Relaxed structures from a DFT study of an adlayer of CHC on Si-terminated Mo3Si(110)

They can include metastable forms and reference structures, such as a clean host or a free molecule. Learned potentials proposed many of the starting structures, and made any amorphous part.

A slab (C16H8Mo48Si24), relaxed in rev-vdW-DF2 with the first 32 atoms held:
96
Lattice="11.9807 0 0 -3.9936 11.2955 0 0 0 25" pbc="T T F"
Si 5.99 0 6
Si 9.984 1.412 6
Si 1.997 2.824 6
Si 5.99 4.236 6
Si -1.997 5.648 6
Si 1.997 7.06 6
Si 5.99 8.472 6
Si -1.997 9.884 6
Mo 0.499 0.706 6.865
Mo 3.494 0.706 6.865
Mo -0.499 3.53 6.865
Mo 8.486 3.53 6.865
Mo 4.493 6.354 6.865
Mo 7.488 6.354 6.865
Mo 0.499 9.178 6.865
Mo 3.494 9.178 6.865
Mo 7.987 0.706 7.729
Mo 5.99 2.118 7.729
Mo 3.994 3.53 7.729
Mo 1.997 4.942 7.729
Mo 0 6.354 7.729
Mo -1.997 7.766 7.729
Mo 7.987 9.178 7.729
Mo 5.99 10.589 7.729
Mo 1.498 2.118 8.594
Mo 10.483 2.118 8.594
Mo 6.489 4.942 8.594
Mo 9.485 4.942 8.594
Mo 2.496 7.766 8.594
Mo 5.491 7.766 8.594
Mo -1.498 10.589 8.594
Mo 1.498 10.589 8.594
Si 3.973 1.45 9.417
Si 7.993 2.781 9.428
Si -0.021 4.274 9.416
Si 3.999 5.604 9.427
Si 7.966 7.098 9.416
Si 0.006 8.428 9.429
Si 3.972 9.922 9.416
Si 7.994 11.252 9.428
Mo 6.497 0.737 10.418
Mo 9.514 0.653 10.358
Mo 5.521 3.477 10.358
Mo 2.503 3.562 10.417
Mo 1.527 6.301 10.358
Mo -1.491 6.385 10.418
Mo -2.467 9.124 10.358
Mo 6.495 9.209 10.418
Mo -0.011 2.18 11.024
Mo 7.976 5.003 11.023
Mo 3.982 7.827 11.024
Mo -0.011 10.651 11.023
Mo 1.981 0.669 11.168
Mo 9.969 3.493 11.167
Mo 5.975 6.317 11.167
Mo 1.982 9.141 11.167
Mo 4.413 2.059 12.069
Mo 7.756 2.246 12.092
Mo 0.419 4.882 12.068
Mo 3.762 5.07 12.091
Mo 8.407 7.706 12.068
Mo -0.231 7.894 12.092
Mo 4.412 10.531 12.068
Mo 7.755 10.718 12.091
C 0.632 1.35 12.889
Si 1.898 2.814 12.913
C 8.618 4.176 12.89
Si 9.887 5.636 12.914
C 4.625 6.999 12.89
Si 5.894 8.459 12.913
C 0.632 9.822 12.889
Si 1.898 11.285 12.913
Si 9.992 1.196 12.99
Si 5.998 4.019 12.991
Si 2.006 6.844 12.99
Si -1.988 9.668 12.991
C 8.293 0.856 13.613
C 4.3 3.678 13.612
C 0.306 6.504 13.612
C 8.294 9.327 13.612
C 11.611 0.93 13.825
C 7.617 3.755 13.825
C 3.624 6.578 13.825
C -0.369 9.402 13.825
C 3.388 2.699 14.057
C -0.604 5.523 14.058
C 7.384 8.347 14.058
C 3.389 11.171 14.057
H -0.166 0.635 14.862
H 3.519 2.034 14.922
H 7.82 3.459 14.863
H -0.471 4.859 14.923
H 3.826 6.283 14.863
H 7.515 7.681 14.922
H -0.167 9.108 14.863
H 3.522 10.507 14.921

A slab (C16H8Mo48Si24), relaxed in rev-vdW-DF2 with the first 32 atoms held:
96
Lattice="11.9807 0 0 -3.9936 11.2955 0 0 0 25" pbc="T T F"
Si 5.99 0 6
Si 9.984 1.412 6
Si 1.997 2.824 6
Si 5.99 4.236 6
Si -1.997 5.648 6
Si 1.997 7.06 6
Si 5.99 8.472 6
Si -1.997 9.884 6
Mo 0.499 0.706 6.865
Mo 3.494 0.706 6.865
Mo -0.499 3.53 6.865
Mo 8.486 3.53 6.865
Mo 4.493 6.354 6.865
Mo 7.488 6.354 6.865
Mo 0.499 9.178 6.865
Mo 3.494 9.178 6.865
Mo 7.987 0.706 7.729
Mo 5.99 2.118 7.729
Mo 3.994 3.53 7.729
Mo 1.997 4.942 7.729
Mo 0 6.354 7.729
Mo -1.997 7.766 7.729
Mo 7.987 9.178 7.729
Mo 5.99 10.589 7.729
Mo 1.498 2.118 8.594
Mo 10.483 2.118 8.594
Mo 6.489 4.942 8.594
Mo 9.485 4.942 8.594
Mo 2.496 7.766 8.594
Mo 5.491 7.766 8.594
Mo -1.498 10.589 8.594
Mo 1.498 10.589 8.594
Si 3.994 1.45 9.428
Si 8.004 2.793 9.412
Si -0.018 4.266 9.444
Si 4.006 5.652 9.381
Si 7.984 7.109 9.427
Si 0.003 8.432 9.421
Si 4.006 9.9 9.43
Si -3.969 11.283 9.441
Mo 2.496 3.597 10.344
Mo 6.475 9.242 10.341
Mo 6.486 0.74 10.351
Mo 9.478 0.692 10.436
Mo 5.469 3.484 10.388
Mo 1.463 6.301 10.369
Mo -1.517 6.416 10.369
Mo -2.486 9.161 10.432
Mo 0.052 2.131 11.045
Mo 7.998 4.887 11.023
Mo 0.014 10.581 11.003
Mo 5.975 6.34 11.11
Mo 1.97 9.206 11.075
Mo 2.025 0.764 11.182
Mo 9.998 3.554 11.201
Mo 3.976 7.687 11.18
Mo 3.595 4.979 12.008
Mo 7.636 2.121 12.071
Mo 8.231 7.638 12.065
Mo -0.526 7.835 12.115
Mo 4.232 10.406 12.097
Mo 7.579 10.658 12.091
Mo 4.351 2.015 12.195
Mo 0.357 4.933 12.218
Si 6.13 4.187 12.786
Si 1.879 7.171 12.778
C 3.373 0.04 12.904
C -0.636 2.922 12.917
Si 9.772 5.647 12.944
C 7.222 5.775 12.868
Si 6.082 8.743 12.93
Si -1.901 9.913 12.944
Si 6.027 0.056 12.971
Si 10.156 1.396 12.961
Si 1.998 2.931 12.95
C 4.306 8.553 13.208
C 3.564 7.386 13.511
C 7.725 0.531 13.581
C 3.573 3.577 13.615
C -0.717 6.31 13.65
C 7.733 9.007 13.645
C 4.422 0.408 13.81
C 0.414 3.301 13.819
C 8.236 6.16 13.806
C 8.629 1.517 14.049
C 4.902 3.389 14.013
C 0.605 6.419 13.994
H 4.043 6.587 14.111
C -3.372 10.012 14.094
H 8.049 6.483 14.838
H 4.251 0.696 14.856
H 8.485 2.169 14.92
H 0.251 3.591 14.866
H 5.222 2.929 14.957
H 0.998 6.289 15.014
H -3.522 10.664 14.963

A slab (C16H8Mo48Si24), relaxed in rev-vdW-DF2 with the first 32 atoms held:
96
Lattice="11.9807 0 0 -3.9936 11.2955 0 0 0 25" pbc="T T F"
Si 5.99 0 6
Si 9.984 1.412 6
Si 1.997 2.824 6
Si 5.99 4.236 6
Si -1.997 5.648 6
Si 1.997 7.06 6
Si 5.99 8.472 6
Si -1.997 9.884 6
Mo 0.499 0.706 6.865
Mo 3.494 0.706 6.865
Mo -0.499 3.53 6.865
Mo 8.486 3.53 6.865
Mo 4.493 6.354 6.865
Mo 7.488 6.354 6.865
Mo 0.499 9.178 6.865
Mo 3.494 9.178 6.865
Mo 7.987 0.706 7.729
Mo 5.99 2.118 7.729
Mo 3.994 3.53 7.729
Mo 1.997 4.942 7.729
Mo 0 6.354 7.729
Mo -1.997 7.766 7.729
Mo 7.987 9.178 7.729
Mo 5.99 10.589 7.729
Mo 1.498 2.118 8.594
Mo 10.483 2.118 8.594
Mo 6.489 4.942 8.594
Mo 9.485 4.942 8.594
Mo 2.496 7.766 8.594
Mo 5.491 7.766 8.594
Mo -1.498 10.589 8.594
Mo 1.498 10.589 8.594
Si 11.956 0 9.41
Si 7.963 2.824 9.41
Si 3.97 5.648 9.409
Si -0.024 8.472 9.409
Si 4.039 1.414 9.463
Si 0.045 4.239 9.463
Si 8.032 7.062 9.463
Si 4.039 9.886 9.463
Mo 6.567 0.722 10.376
Mo 9.454 0.656 10.362
Mo 2.573 3.546 10.375
Mo 5.461 3.48 10.362
Mo 1.467 6.304 10.362
Mo -1.421 6.37 10.376
Mo -2.527 9.128 10.362
Mo 6.567 9.194 10.376
Mo 1.941 0.725 11.014
Mo 9.928 3.548 11.014
Mo 5.934 6.373 11.014
Mo 1.941 9.196 11.014
Mo -0.012 2.115 11.161
Mo 7.975 4.939 11.161
Mo 3.981 7.763 11.161
Mo -0.013 10.587 11.161
Mo 7.486 2.2 12.12
Mo 3.494 5.024 12.119
Mo -0.5 7.848 12.119
Mo 7.487 10.671 12.12
Mo 4.523 1.819 12.258
Mo 0.53 4.643 12.257
Mo 8.517 7.468 12.258
Mo 4.523 10.291 12.257
Si 9.853 1.587 12.829
Si 2.119 2.743 12.825
Si 5.861 4.409 12.827
Si -1.875 5.567 12.826
Si 1.867 7.233 12.827
Si 6.113 8.391 12.826
Si -2.129 10.058 12.829
Si 2.118 11.215 12.825
C 2.938 0.305 12.912
C -1.054 3.129 12.911
C 6.932 5.954 12.91
C 2.938 8.777 12.912
C 5.963 2.81 13.578
C 1.97 5.633 13.577
C -2.025 8.456 13.576
C 5.963 11.281 13.576
C 2.974 1.44 13.806
C -1.019 4.263 13.806
C 6.967 7.087 13.806
C 2.973 9.911 13.806
C 6.25 1.52 13.937
C 2.258 4.344 13.937
C -1.736 7.168 13.937
C 6.25 9.992 13.937
H 3.235 1.38 14.872
H -0.757 4.205 14.872
H 7.228 7.029 14.872
H 3.235 9.851 14.871
H 6.384 1.178 14.975
H 2.392 4.003 14.975
H -1.601 6.827 14.975
H 6.384 9.652 14.976

A slab (C20H10Mo48Si24), relaxed in rev-vdW-DF2 with the first 32 atoms held:
102
Lattice="11.9807 0 0 -3.9936 11.2955 0 0 0 25" pbc="T T F"
Si 5.99 0 6
Si 9.984 1.412 6
Si 1.997 2.824 6
Si 5.99 4.236 6
Si -1.997 5.648 6
Si 1.997 7.06 6
Si 5.99 8.472 6
Si -1.997 9.884 6
Mo 0.499 0.706 6.865
Mo 3.494 0.706 6.865
Mo -0.499 3.53 6.865
Mo 8.486 3.53 6.865
Mo 4.493 6.354 6.865
Mo 7.488 6.354 6.865
Mo 0.499 9.178 6.865
Mo 3.494 9.178 6.865
Mo 7.987 0.706 7.729
Mo 5.99 2.118 7.729
Mo 3.994 3.53 7.729
Mo 1.997 4.942 7.729
Mo 0 6.354 7.729
Mo -1.997 7.766 7.729
Mo 7.987 9.178 7.729
Mo 5.99 10.589 7.729
Mo 1.498 2.118 8.594
Mo 10.483 2.118 8.594
Mo 6.489 4.942 8.594
Mo 9.485 4.942 8.594
Mo 2.496 7.766 8.594
Mo 5.491 7.766 8.594
Mo -1.498 10.589 8.594
Mo 1.498 10.589 8.594
Si 4.042 1.403 9.439
Si 7.946 2.812 9.411
Si 3.965 5.644 9.421
Si 8.036 7.051 9.439
Si -0.041 8.46 9.411
Si 7.959 11.292 9.421
Si 0.041 4.246 9.456
Si 4.035 9.893 9.456
Mo 6.545 0.715 10.416
Mo 9.444 0.685 10.378
Mo 5.467 3.501 10.383
Mo 2.553 3.56 10.365
Mo 1.458 6.333 10.378
Mo -1.442 6.363 10.416
Mo -2.52 9.149 10.383
Mo 6.546 9.208 10.365
Mo 1.989 0.665 10.976
Mo 9.971 3.571 11.004
Mo 5.983 6.313 10.976
Mo 1.983 9.219 11.004
Mo -0.003 2.121 11.163
Mo 7.959 4.918 11.16
Mo 3.991 7.77 11.163
Mo -0.028 10.565 11.16
Mo 4.47 1.987 12.101
Mo 7.556 2.214 12.088
Mo 8.463 7.636 12.101
Mo -0.431 7.862 12.087
Mo 0.577 4.654 12.23
Mo 3.484 5.122 12.152
Mo 4.57 10.302 12.229
Mo 7.478 10.77 12.152
Si 9.884 1.573 12.823
Si 2.148 2.705 12.781
Si 1.897 7.22 12.822
Si 6.142 8.353 12.782
C -1.097 3.218 12.903
C 2.897 8.866 12.903
C 1.265 1.074 12.96
C 5.258 6.722 12.96
C 4.695 0.118 13.092
Si 5.997 4.332 13.077
C 8.689 5.765 13.092
Si -1.991 9.979 13.078
C 7.84 4.706 13.415
C -0.148 10.353 13.415
Si 6.483 0.1 13.562
C 5.886 2.56 13.578
C 1.929 5.633 13.639
Si -1.504 5.748 13.563
C -2.101 8.208 13.578
C 5.923 11.281 13.638
C 0.959 0.017 13.831
C 4.953 5.665 13.831
C 2.27 4.329 13.918
C 6.263 9.977 13.918
H 8.251 3.889 14.041
C -0.8 4.112 13.972
H 0.264 9.536 14.04
C 3.193 9.76 13.972
C 6.826 1.747 14.259
C -1.161 7.395 14.259
H 0.633 0.135 14.873
H -0.32 3.792 14.904
H 2.515 3.947 14.92
H 4.628 5.782 14.873
H 3.673 9.44 14.904
H 6.51 9.597 14.92
H 7.496 2.07 15.062
H -0.491 7.718 15.062

A slab (C20H10Mo48Si24), relaxed in rev-vdW-DF2 with the first 32 atoms held:
102
Lattice="11.9807 0 0 -3.9936 11.2955 0 0 0 25" pbc="T T F"
Si 5.99 0 6
Si 9.984 1.412 6
Si 1.997 2.824 6
Si 5.99 4.236 6
Si -1.997 5.648 6
Si 1.997 7.06 6
Si 5.99 8.472 6
Si -1.997 9.884 6
Mo 0.499 0.706 6.865
Mo 3.494 0.706 6.865
Mo -0.499 3.53 6.865
Mo 8.486 3.53 6.865
Mo 4.493 6.354 6.865
Mo 7.488 6.354 6.865
Mo 0.499 9.178 6.865
Mo 3.494 9.178 6.865
Mo 7.987 0.706 7.729
Mo 5.99 2.118 7.729
Mo 3.994 3.53 7.729
Mo 1.997 4.942 7.729
Mo 0 6.354 7.729
Mo -1.997 7.766 7.729
Mo 7.987 9.178 7.729
Mo 5.99 10.589 7.729
Mo 1.498 2.118 8.594
Mo 10.483 2.118 8.594
Mo 6.489 4.942 8.594
Mo 9.485 4.942 8.594
Mo 2.496 7.766 8.594
Mo 5.491 7.766 8.594
Mo -1.498 10.589 8.594
Mo 1.498 10.589 8.594
Si 4.049 1.408 9.432
Si 7.948 2.81 9.413
Si 3.964 5.64 9.418
Si 8.037 7.046 9.441
Si -0.036 8.463 9.418
Si 4.029 9.889 9.432
Si 7.949 11.287 9.44
Si 0.038 4.243 9.45
Mo 6.538 0.726 10.413
Mo 9.442 0.677 10.368
Mo 5.471 3.498 10.389
Mo 2.552 3.556 10.364
Mo 1.455 6.329 10.379
Mo -1.439 6.365 10.416
Mo -2.532 9.16 10.389
Mo 6.544 9.193 10.386
Mo 2.016 0.664 10.965
Mo 9.965 3.578 10.998
Mo 5.974 6.307 10.981
Mo 2.008 9.225 11.008
Mo 3.988 7.76 11.149
Mo 0.002 2.119 11.17
Mo 7.955 4.914 11.161
Mo -0.02 10.566 11.165
Mo 4.469 1.984 12.109
Mo 7.559 2.212 12.103
Mo 3.481 5.125 12.148
Mo 8.459 7.634 12.097
Mo -0.429 7.857 12.082
Mo 0.579 4.654 12.218
Mo 4.562 10.352 12.185
Mo 7.458 10.851 12.171
Si 9.891 1.531 12.763
Si 2.142 2.675 12.775
Si 1.893 7.199 12.837
C 1.186 1.04 12.9
C 10.837 3.207 12.898
Si 6.133 8.299 12.855
C 2.843 8.849 12.931
C 5.197 6.693 12.956
C 4.696 0.108 13.097
Si 5.99 4.323 13.089
C 8.679 5.763 13.088
Si -1.976 9.972 13.083
C 7.831 4.703 13.419
C -0.14 10.343 13.426
Si 6.49 0.096 13.54
Si -1.509 5.74 13.545
C 5.875 2.552 13.59
C 1.909 5.604 13.645
C -2.104 8.197 13.571
C 6.208 9.906 13.635
C 4.931 5.636 13.843
C -3.045 11.281 13.817
C 2.288 4.307 13.909
C 5.805 11.2 13.905
H 8.253 3.886 14.039
C -0.817 4.098 13.956
H 0.276 9.526 14.049
C 3.195 9.748 13.962
C -1.162 7.383 14.249
C 6.821 1.738 14.263
H 0.633 0.11 14.86
H 9.495 0.256 14.904
H -0.341 3.776 14.89
H 2.573 3.93 14.902
H 4.589 5.757 14.879
H 3.708 9.432 14.88
H 7.48 2.07 15.073
H -0.491 7.703 15.053

A slab (C20H10Mo48Si24), relaxed in rev-vdW-DF2 with the first 32 atoms held:
102
Lattice="11.9807 0 0 -3.9936 11.2955 0 0 0 25" pbc="T T F"
Si 5.99 0 6
Si 9.984 1.412 6
Si 1.997 2.824 6
Si 5.99 4.236 6
Si -1.997 5.648 6
Si 1.997 7.06 6
Si 5.99 8.472 6
Si -1.997 9.884 6
Mo 0.499 0.706 6.865
Mo 3.494 0.706 6.865
Mo -0.499 3.53 6.865
Mo 8.486 3.53 6.865
Mo 4.493 6.354 6.865
Mo 7.488 6.354 6.865
Mo 0.499 9.178 6.865
Mo 3.494 9.178 6.865
Mo 7.987 0.706 7.729
Mo 5.99 2.118 7.729
Mo 3.994 3.53 7.729
Mo 1.997 4.942 7.729
Mo 0 6.354 7.729
Mo -1.997 7.766 7.729
Mo 7.987 9.178 7.729
Mo 5.99 10.589 7.729
Mo 1.498 2.118 8.594
Mo 10.483 2.118 8.594
Mo 6.489 4.942 8.594
Mo 9.485 4.942 8.594
Mo 2.496 7.766 8.594
Mo 5.491 7.766 8.594
Mo -1.498 10.589 8.594
Mo 1.498 10.589 8.594
Si 4.021 1.42 9.386
Si 7.949 2.808 9.409
Si 3.962 5.645 9.424
Si 8.038 7.047 9.449
Si 7.959 11.287 9.419
Si 0.036 4.261 9.459
Si -0.056 8.475 9.456
Si 4.039 9.888 9.454
Mo 6.559 0.713 10.422
Mo 9.452 0.678 10.376
Mo 5.455 3.484 10.378
Mo 2.546 3.567 10.358
Mo -1.467 6.364 10.42
Mo 1.443 6.353 10.401
Mo -2.531 9.148 10.376
Mo 6.555 9.199 10.374
Mo 1.986 0.675 10.981
Mo 9.967 3.559 11.004
Mo 5.986 6.297 10.982
Mo 2.003 9.208 10.99
Mo -0.007 2.119 11.139
Mo 0.024 10.659 11.111
Mo 7.96 4.891 11.17
Mo 3.998 7.756 11.169
Mo 4.479 1.988 12.036
Mo 7.54 2.178 12.106
Mo 8.475 7.594 12.148
Mo 0.561 4.649 12.235
Mo 3.471 5.121 12.155
Mo -0.395 7.929 12.196
Mo 4.589 10.299 12.227
Mo 7.501 10.766 12.162
Si 9.883 1.55 12.829
Si 2.141 2.709 12.759
Si 6.152 8.337 12.786
C -1.101 3.192 12.909
Si 1.886 7.229 12.864
C 2.939 8.848 12.883
C 1.318 1.055 12.983
C 5.27 6.702 12.964
Si 5.992 4.311 13.095
C 8.677 5.712 13.106
Si -2.141 9.848 13.12
C -0.26 9.911 13.059
C 0.511 11.093 13.316
C 7.834 4.645 13.429
C 5.83 2.529 13.548
Si -1.503 5.73 13.544
Si 2.357 11.287 13.534
C 1.92 5.62 13.641
C 5.939 11.26 13.645
C -2.233 8.104 13.71
H 3.93 0.601 13.848
C 4.948 5.647 13.835
C 1.004 0.021 13.873
C 2.244 4.311 13.918
C 6.289 9.957 13.922
H 8.253 3.821 14.041
C -0.805 4.089 13.971
C 3.221 9.745 13.953
C 6.712 1.647 14.223
C -1.207 7.357 14.327
H 0.66 0.16 14.907
H -0.338 3.776 14.912
H 2.476 3.925 14.922
H 4.613 5.77 14.874
H 3.691 9.439 14.895
H 6.542 9.58 14.924
H 7.362 1.923 15.062
H -0.567 7.687 15.149

A slab (C20H10Mo48Si24), relaxed in rev-vdW-DF2 with the first 32 atoms held:
102
Lattice="11.9807 0 0 -3.9936 11.2955 0 0 0 25" pbc="T T F"
Si 5.99 0 6
Si 9.984 1.412 6
Si 1.997 2.824 6
Si 5.99 4.236 6
Si -1.997 5.648 6
Si 1.997 7.06 6
Si 5.99 8.472 6
Si -1.997 9.884 6
Mo 0.499 0.706 6.865
Mo 3.494 0.706 6.865
Mo -0.499 3.53 6.865
Mo 8.486 3.53 6.865
Mo 4.493 6.354 6.865
Mo 7.488 6.354 6.865
Mo 0.499 9.178 6.865
Mo 3.494 9.178 6.865
Mo 7.987 0.706 7.729
Mo 5.99 2.118 7.729
Mo 3.994 3.53 7.729
Mo 1.997 4.942 7.729
Mo 0 6.354 7.729
Mo -1.997 7.766 7.729
Mo 7.987 9.178 7.729
Mo 5.99 10.589 7.729
Mo 1.498 2.118 8.594
Mo 10.483 2.118 8.594
Mo 6.489 4.942 8.594
Mo 9.485 4.942 8.594
Mo 2.496 7.766 8.594
Mo 5.491 7.766 8.594
Mo -1.498 10.589 8.594
Mo 1.498 10.589 8.594
Si 4.059 1.411 9.438
Si 7.951 2.811 9.428
Si 0.015 4.24 9.43
Si 3.961 5.624 9.431
Si -0.033 8.462 9.42
Si 4.037 9.91 9.436
Si 7.957 11.291 9.445
Si 8.047 7.054 9.454
Mo 6.562 0.724 10.422
Mo 9.476 0.659 10.397
Mo 5.48 3.513 10.401
Mo 2.555 3.551 10.362
Mo 1.437 6.318 10.359
Mo -1.467 6.397 10.423
Mo -2.529 9.158 10.406
Mo 6.539 9.187 10.359
Mo 2.024 0.666 10.969
Mo 9.976 3.557 11.015
Mo 6 6.307 10.97
Mo 2.001 9.237 11.009
Mo 3.941 7.74 11.095
Mo 0.035 2.133 11.161
Mo 7.984 4.939 11.209
Mo -0.014 10.578 11.158
Mo 4.494 1.991 12.107
Mo 7.626 2.179 12.115
Mo -0.443 7.889 12.091
Mo 0.559 4.725 12.178
Mo 3.471 5.199 12.178
Mo 8.418 7.754 12.19
Mo 4.59 10.287 12.221
Mo 7.511 10.805 12.166
Si 5.98 8.214 12.699
Si 9.998 1.511 12.83
Si 2.167 2.661 12.813
Si 1.887 7.152 12.757
C 1.152 1.075 12.885
C 10.816 3.257 12.907
C 5.097 6.615 12.897
C 2.732 8.818 12.963
C 4.748 0.13 13.077
Si 6.035 4.305 13.108
C 8.656 5.83 13.131
Si -1.931 10.068 13.165
C -0.101 10.388 13.44
Si 6.535 0.076 13.529
C 7.846 4.747 13.475
Si -1.52 5.801 13.522
C 5.918 2.532 13.587
C 2.174 4.25 13.61
C -2.046 8.287 13.601
C 5.966 10.008 13.62
C 4.908 5.561 13.836
C 0.953 0.068 13.86
C -0.82 4.153 13.94
C 1.82 5.553 13.903
C 7.114 9.249 13.881
H 0.329 9.555 14.031
C 3.147 9.695 13.98
H 8.29 3.939 14.089
C 6.842 1.712 14.274
C -1.139 7.425 14.263
H 7.66 9.14 14.819
H 0.58 0.254 14.875
H -0.32 3.839 14.865
H 4.579 5.689 14.873
H 1.555 5.899 14.915
H 3.591 9.366 14.928
H 7.52 2.037 15.07
H -0.445 7.727 15.056

A slab (C22H11Mo48Si24), relaxed in rev-vdW-DF2 with the first 32 atoms held:
105
Lattice="11.9807 0 0 -3.9936 11.2955 0 0 0 25" pbc="T T F"
Si 5.99 0 6
Si 9.984 1.412 6
Si 1.997 2.824 6
Si 5.99 4.236 6
Si -1.997 5.648 6
Si 1.997 7.06 6
Si 5.99 8.472 6
Si -1.997 9.884 6
Mo 0.499 0.706 6.865
Mo 3.494 0.706 6.865
Mo -0.499 3.53 6.865
Mo 8.486 3.53 6.865
Mo 4.493 6.354 6.865
Mo 7.488 6.354 6.865
Mo 0.499 9.178 6.865
Mo 3.494 9.178 6.865
Mo 7.987 0.706 7.729
Mo 5.99 2.118 7.729
Mo 3.994 3.53 7.729
Mo 1.997 4.942 7.729
Mo 0 6.354 7.729
Mo -1.997 7.766 7.729
Mo 7.987 9.178 7.729
Mo 5.99 10.589 7.729
Mo 1.498 2.118 8.594
Mo 10.483 2.118 8.594
Mo 6.489 4.942 8.594
Mo 9.485 4.942 8.594
Mo 2.496 7.766 8.594
Mo 5.491 7.766 8.594
Mo -1.498 10.589 8.594
Mo 1.498 10.589 8.594
Si 8.014 2.77 9.427
Si -0.006 4.279 9.415
Si 4.007 5.619 9.428
Si 7.992 7.099 9.437
Si 3.996 9.908 9.419
Si 7.992 11.265 9.421
Si 3.99 1.444 9.456
Si 0.019 8.404 9.451
Mo 6.492 0.728 10.39
Mo 9.469 0.657 10.407
Mo 5.506 3.473 10.374
Mo 2.52 3.587 10.363
Mo 1.492 6.299 10.393
Mo -1.504 6.403 10.432
Mo -2.473 9.124 10.391
Mo 6.504 9.234 10.364
Mo -0.052 2.113 10.988
Mo 8.029 4.933 10.962
Mo 3.946 7.726 11.017
Mo 0.024 10.569 10.991
Mo 6.011 6.365 11.146
Mo 2.008 9.205 11.138
Mo 1.977 0.705 11.16
Mo 9.998 3.56 11.184
Mo 7.582 2.175 12.097
Mo 0.466 4.848 12.075
Mo 4.409 10.486 12.084
Mo 7.69 10.654 12.142
Mo 4.226 2.042 12.18
Mo 3.762 4.946 12.175
Mo 8.245 7.721 12.163
Mo -0.338 7.86 12.208
Si 1.873 2.878 12.774
Si 6.245 4.197 12.826
Si 5.855 8.537 12.763
C 3.376 0.081 12.863
C 0.576 1.513 12.938
C 7.428 5.674 12.887
C 4.622 7.109 12.94
Si -1.756 9.854 12.912
C 1.598 8.188 13.044
C 9.41 2.599 13.1
Si 9.936 5.585 13.109
Si 1.908 11.201 13.133
C 2.275 9.363 13.393
Si 10.039 0.917 13.522
C 10.133 3.731 13.457
Si 2.143 6.508 13.545
C 8.657 9.284 13.54
C 7.524 0.66 13.577
C 4.757 3.565 13.593
C -0.39 6.204 13.59
C 4.333 0.547 13.824
C 8.364 6.224 13.816
C -0.159 0.847 13.942
C 3.408 3.493 13.896
C 7.322 9.2 13.875
C 3.925 6.435 13.965
H 3.217 9.249 13.97
H -0.944 3.589 14.081
C 8.613 0.042 14.245
C -0.665 8.72 14.184
C 0.701 5.652 14.277
H 8.132 6.505 14.85
H 0.303 0.464 14.863
H 4.09 0.822 14.857
H 2.997 3.63 14.909
H 4.411 6.056 14.874
H 6.942 9.373 14.896
H 0.634 4.894 15.067
H 4.534 10.606 15.056
C -0.577 8.995 15.383
H -0.516 9.251 16.423

A slab (C22H11Mo48Si24), relaxed in rev-vdW-DF2 with the first 32 atoms held:
105
Lattice="11.9807 0 0 -3.9936 11.2955 0 0 0 25" pbc="T T F"
Si 5.99 0 6
Si 9.984 1.412 6
Si 1.997 2.824 6
Si 5.99 4.236 6
Si -1.997 5.648 6
Si 1.997 7.06 6
Si 5.99 8.472 6
Si -1.997 9.884 6
Mo 0.499 0.706 6.865
Mo 3.494 0.706 6.865
Mo -0.499 3.53 6.865
Mo 8.486 3.53 6.865
Mo 4.493 6.354 6.865
Mo 7.488 6.354 6.865
Mo 0.499 9.178 6.865
Mo 3.494 9.178 6.865
Mo 7.987 0.706 7.729
Mo 5.99 2.118 7.729
Mo 3.994 3.53 7.729
Mo 1.997 4.942 7.729
Mo 0 6.354 7.729
Mo -1.997 7.766 7.729
Mo 7.987 9.178 7.729
Mo 5.99 10.589 7.729
Mo 1.498 2.118 8.594
Mo 10.483 2.118 8.594
Mo 6.489 4.942 8.594
Mo 9.485 4.942 8.594
Mo 2.496 7.766 8.594
Mo 5.491 7.766 8.594
Mo -1.498 10.589 8.594
Mo 1.498 10.589 8.594
Si 11.955 0.001 9.419
Si 4.041 1.404 9.443
Si 7.938 2.802 9.399
Si 0.035 4.266 9.422
Si 3.962 5.66 9.408
Si 8.046 7.064 9.428
Si -0.028 8.446 9.419
Si 4.004 9.884 9.469
Mo 2.555 3.558 10.323
Mo 6.531 0.719 10.42
Mo 9.429 0.674 10.357
Mo 5.481 3.502 10.374
Mo -1.453 6.375 10.428
Mo -2.513 9.179 10.382
Mo 6.554 9.223 10.36
Mo 1.494 6.335 10.469
Mo 6.019 6.324 10.946
Mo 1.988 0.698 10.986
Mo 9.926 3.53 10.974
Mo -0.017 2.115 11.127
Mo 1.952 9.171 11.08
Mo 7.966 4.924 11.16
Mo 4.035 7.791 11.163
Mo -0.026 10.592 11.175
Mo 3.636 5.132 12.019
Mo 4.445 2.025 12.102
Mo 7.527 2.22 12.089
Mo 0.337 4.588 12.051
Mo 8.444 7.664 12.086
Mo -0.491 7.956 12.1
Mo 7.489 10.78 12.138
Mo 4.599 10.336 12.226
Si 9.864 1.567 12.818
Si 2.148 2.88 12.786
C 1.88 5.943 12.808
Si 6.141 8.337 12.782
C 10.816 3.198 12.915
C 5.118 6.729 12.88
C 2.99 8.974 12.884
C 1.318 1.196 12.974
C 4.676 0.169 13.11
Si 5.992 4.362 13.121
C 8.646 5.811 13.094
Si -2.024 10.037 13.082
C 7.819 4.742 13.426
Si 1.687 7.66 13.367
C -0.19 10.43 13.45
C 2.016 4.705 13.548
Si -1.548 5.781 13.538
Si 6.462 0.167 13.579
C 5.87 2.603 13.593
C -2.151 8.258 13.583
C 5.952 11.279 13.633
C 0.965 0.139 13.819
C 4.893 5.677 13.806
C -0.833 4.138 13.942
C 6.322 9.978 13.91
H 8.245 3.931 14.05
C 3.282 9.888 13.96
H 0.183 9.654 14.145
C 6.813 1.799 14.276
C -1.217 7.434 14.259
H 2.034 4.755 14.644
H 4.484 5.802 14.817
H 0.647 0.238 14.866
H -0.317 3.847 14.866
H 3.746 9.569 14.899
H 6.609 9.608 14.905
H 7.493 2.126 15.069
H -0.602 7.73 15.111
C 1.795 7.67 15.211
C 1.87 7.574 16.424
H 1.933 7.501 17.491
